Relaxed surfaces of BaCuGa (P213)

Miller indices refer to the conventional cell with roughly a = 6.8 Å. A slab's termination, or an adsorbate's site, needn't be the most stable one. Unless it was free, the lattice is the bulk crystal's, which may come from another functional.

A (110) slab with N added as an adsorbate (8 Ba, 8 Cu, 8 Ga and 1 N atoms), relaxed in RPBE with the first 16 atoms held:
25
Lattice="6.9144 0 0 0 9.7785 0 0 0 25.2116" pbc="T T F"
Ba 4.115 7.074 6.845
Ba 2.683 1.461 7.591
Ga 0.76 8.277 7.622
Cu 4.65 3.926 8.19
Cu 5.806 9.602 8.454
Ga 6.334 2.22 8.639
Ga 2.629 4.905 9.159
Cu 2.324 7.372 9.305
Ba 6.271 5.931 10.12
Ga 4.129 8.852 10.094
Cu 1.091 3.225 10.161
Ba 0.692 9.763 11.225
Ba 4.15 2.46 11.487
Ga 0.671 3.371 12.617
Ba 2.814 6.293 12.592
Cu 4.548 8.998 12.551
Cu 5.843 4.927 13.31
Ga 6.079 7.346 13.602
Ga 2.93 0.286 14.078
Cu 2.398 2.675 14.227
Cu 1.18 8.409 14.455
Ga 4.265 4.031 15.121
Ba 6.157 1.205 15.413
Ba 0.55 5.148 16.129
N 5.689 3.518 16.196

A (110) slab (8 Ba, 8 Cu and 8 Ga atoms), relaxed in RPBE with the first 16 atoms held:
24
Lattice="6.9144 0 0 0 9.7785 0 0 0 25.2116" pbc="T T F"
Ba 4.115 7.074 6.845
Ba 2.683 1.461 7.591
Ga 0.76 8.277 7.622
Cu 4.65 3.926 8.19
Cu 5.806 9.602 8.454
Ga 6.334 2.22 8.639
Ga 2.629 4.905 9.159
Cu 2.324 7.372 9.305
Ba 6.271 5.931 10.12
Ga 4.129 8.852 10.094
Cu 1.091 3.225 10.161
Ba 0.692 9.763 11.225
Ba 4.15 2.46 11.487
Ga 0.671 3.371 12.617
Ba 2.814 6.293 12.592
Cu 4.548 8.998 12.551
Cu 5.779 4.847 13.405
Ga 6.086 7.318 13.562
Ga 2.875 0.222 14.069
Cu 2.34 2.616 14.265
Cu 1.185 8.308 14.531
Ba 6.15 0.985 15.124
Ga 4.216 3.94 15.086
Ba 0.649 5.154 15.867

A (110) slab with N2 added as an adsorbate (8 Ba, 8 Cu, 8 Ga and 2 N atoms), relaxed in RPBE with the first 16 atoms held:
26
Lattice="6.9144 0 0 0 9.7785 0 0 0 25.2116" pbc="T T F"
Ba 4.115 7.074 6.845
Ba 2.683 1.461 7.591
Ga 0.76 8.277 7.622
Cu 4.65 3.926 8.19
Cu 5.806 9.602 8.454
Ga 6.334 2.22 8.639
Ga 2.629 4.905 9.159
Cu 2.324 7.372 9.305
Ba 6.271 5.931 10.12
Ga 4.129 8.852 10.094
Cu 1.091 3.225 10.161
Ba 0.692 9.763 11.225
Ba 4.15 2.46 11.487
Ga 0.671 3.371 12.617
Ba 2.814 6.293 12.592
Cu 4.548 8.998 12.551
Cu 5.788 4.849 13.413
Ga 6.079 7.314 13.568
Ga 2.879 0.235 14.066
Cu 2.341 2.628 14.265
Cu 1.186 8.313 14.504
Ba 6.147 0.995 15.117
Ga 4.213 3.95 15.081
Ba 0.652 5.183 15.912
N 6.392 5.521 18.853
N 5.976 5.626 19.882

A (110) slab with N2 added as an adsorbate (8 Ba, 8 Cu, 8 Ga and 2 N atoms), relaxed in RPBE with the first 16 atoms held:
26
Lattice="6.9144 0 0 0 9.7785 0 0 0 25.2116" pbc="T T F"
Ba 4.115 7.074 6.845
Ba 2.683 1.461 7.591
Ga 0.76 8.277 7.622
Cu 4.65 3.926 8.19
Cu 5.806 9.602 8.454
Ga 6.334 2.22 8.639
Ga 2.629 4.905 9.159
Cu 2.324 7.372 9.305
Ba 6.271 5.931 10.12
Ga 4.129 8.852 10.094
Cu 1.091 3.225 10.161
Ba 0.692 9.763 11.225
Ba 4.15 2.46 11.487
Ga 0.671 3.371 12.617
Ba 2.814 6.293 12.592
Cu 4.548 8.998 12.551
Cu 5.813 4.866 13.398
Ga 6.084 7.319 13.582
Ga 2.89 0.237 14.073
Cu 2.349 2.627 14.253
Cu 1.194 8.319 14.511
Ga 4.213 3.98 15.027
Ba 6.159 0.996 15.195
Ba 0.672 5.132 15.93
N 6.743 2.928 17.924
N 6.624 1.871 18.31
